Relaxed point defects in SrIr2O6 (P-31m)

Each is one defect in a periodic cell, named by the atoms that it adds and removes. Nearby atoms may have rearranged, and its site needn't be the most stable one. Unless it was free, the lattice is the bulk crystal's, which may come from another functional.

One interstitial H atom (HIr8O24Sr4, net moment 1 μB), relaxed in r2SCAN with the lattice free:
37
Lattice="-2.5535 4.5029 -5.2283 -0.0552 0.0008 10.486 13.1476 -4.3472 5.1729" pbc="T T T"
Ir -0.028 2.998 -2.559
O 0.979 1.749 -1.437
H 1.408 2.46 0.545
O 1.689 2.936 1.353
O 7.216 0.128 1.535
O -0.981 1.717 1.504
O 4.321 1.726 1.538
O 1.909 -0.021 1.584
Ir 7.825 -1.376 2.594
Ir 2.682 1.513 2.573
Ir -0.024 3.049 2.585
O 8.779 -2.742 3.586
O 11.447 -1.539 3.647
O 8.615 0.163 3.578
O 0.985 1.715 3.554
O 6.203 -1.554 3.689
O 3.241 0.065 3.691
O -1.598 2.803 3.689
Sr -0.052 0.076 5.221
Sr 5.295 0.326 5.173
O 9.56 -1.505 6.746
O 7.184 0.108 6.745
O 4.177 1.837 6.777
O 1.827 0.08 6.879
O 1.614 2.901 6.896
Ir 10.535 -2.834 7.763
Ir 7.845 -1.393 7.77
Ir 2.603 1.6 7.916
O 8.862 -2.665 8.819
O 6.227 -1.581 8.83
O 8.549 0.135 8.823
O 3.302 0.075 8.864
Sr 10.451 0.052 10.421
Sr 5.227 0.006 10.455
O 12.089 -2.651 12.026
O 9.447 -1.559 12.007
Ir 10.427 -2.856 13.058

One interstitial He atom (HeIr12O36Sr6), relaxed in r2SCAN with the lattice free:
55
Lattice="-2.5945 4.4938 5.3756 7.9846 4.6099 0 10.8252 18.1294 -5.285" pbc="T T T"
O 15.137 19.876 -3.683
O 9.846 16.479 -3.614
O 12.752 18.148 -3.645
Ir 8.092 10.612 -2.633
Ir 10.704 12.122 -2.615
Ir 10.794 15.151 -2.573
Ir 13.415 16.663 -2.599
Ir 13.495 19.691 -2.619
Ir 16.118 21.205 -2.619
O 3.702 6.186 -1.611
O 6.378 7.38 -1.583
O 8.746 9.105 -1.616
O 6.412 10.745 -1.573
O 11.43 13.641 -1.55
O 8.889 18.136 -1.624
O 14.149 18.205 -1.573
O 11.788 19.818 -1.592
O 9.186 20.957 -1.595
O 14.477 21.02 -1.555
O 11.574 22.658 -1.581
O 9.078 11.906 -1.538
O 9.092 15.302 -1.547
O 11.797 16.46 -1.506
Sr 2.696 4.533 -0.001
Sr 5.408 9.082 0.024
Sr 8.097 13.618 0.048
Sr 10.806 18.162 0.064
He 8.148 19.599 0.069
Sr 13.497 22.687 0.069
O 1.71 2.871 1.621
O 4.652 4.552 1.595
O 1.704 6.239 1.585
O 7.008 6.316 1.554
O 4.383 7.408 1.598
O 7.35 9.12 1.62
O 4.419 10.773 1.63
O 2.047 9.053 1.658
O 7.098 11.961 1.663
O 4.751 13.585 1.692
O 7.127 15.312 1.665
O 9.801 16.512 1.706
O 9.843 19.82 1.733
O 12.509 21.037 1.719
O 7.426 18.12 1.768
Ir 0.008 3.006 2.647
Ir 5.372 6.101 2.62
Ir 2.704 7.539 2.663
Ir 2.793 10.568 2.711
Ir 8.075 10.641 2.68
Ir 5.409 12.078 2.711
O 3.665 6.195 3.654
O 3.46 9.055 3.717
O 6.385 10.756 3.731
O 1.084 7.339 3.758
Sr 5.391 9.1 5.359
